Computed properties of Li2SnGeAs2 (P1)

This crystal was derived from AuSnAs (C2; itself a constructed crystal) by replacing 50% of the Sn by Ge in an ordered pattern, then replacing Au by Li.

PBEsol: plane-wave DFT (our DFT code), gave the structure
MACE-MPA-0: machine-learned potential, relaxed for itself
TASK: meta-GGA DFT (VASP), at the PBEsol geometry

Computing times, on virtual CPUs of a shared AMD EPYC server
Method | k-points | One run
PBEsol (our DFT code) | 10×9×8 | 3.8 min on 1 CPU
TASK (VASP) | 10×9×8 | not given
HSE12 (our DFT code) | 5×5×4 | 84 s on 2 CPUs
HSE06 (our DFT code) | 5×5×4 | 76 s on 2 CPUs
MACE-MPA-0 | n/a | under 1 s on 1 CPU
One run is the wall time to compute the 6-atom cell from scratch, at fixed geometry with those k-points, plus any analysis of its bands, orbitals and charges, which differs between methods.

An atom moved by 1.0 Å as the cell relaxed, so its bonds may not be those that it was built with. The cell's proportions changed by 97% as it relaxed. The relaxed crystal lies within 0.1 Å of the higher symmetry Cm. In a test of crystals so near a higher symmetry, about one in twenty had stopped over 1 meV per atom short of its minimum. TASK is a meta-GGA for band gaps, whose exchange depends strongly on the kinetic energy density, with LDA correlation. The density of states is a broadened average over interpolated bands, and can be 20% or more from the value at the Fermi level itself.

The crystal is triclinic (P1). Its primitive cell in extended XYZ format, in Å:
6
Lattice="-4.8957 5.0111 -0.4652 -2.7237 -2.6355 0.2083 -2.892 0.5465 4.4641" pbc="T T T"
As -7.559 3.449 2.545
As -3.692 2.102 1.313
Ge -1.907 0.255 1.314
Sn -7.507 0.73 3.866
Li -6.503 2.188 0.455
Li -4.428 0.261 3.109

At 0 K, MACE-MPA-0 finds no imaginary vibration in a supercell of 24 atoms.

Property | PBEsol | MACE-MPA-0 | TASK
Formation energy (eV/atom) | −0.236 | −0.234 | n/a
Volume per atom (Å³) | 20.05 | 20.83 | n/a
Bulk modulus (GPa) | n/a | 28 | n/a
Density of states at E_F (states/eV per atom) | 0.28 | n/a | 0.19

It has no band gap in PBEsol. r2SCAN in the program GPAW has no result, as its relaxation didn't settle in 14 steps.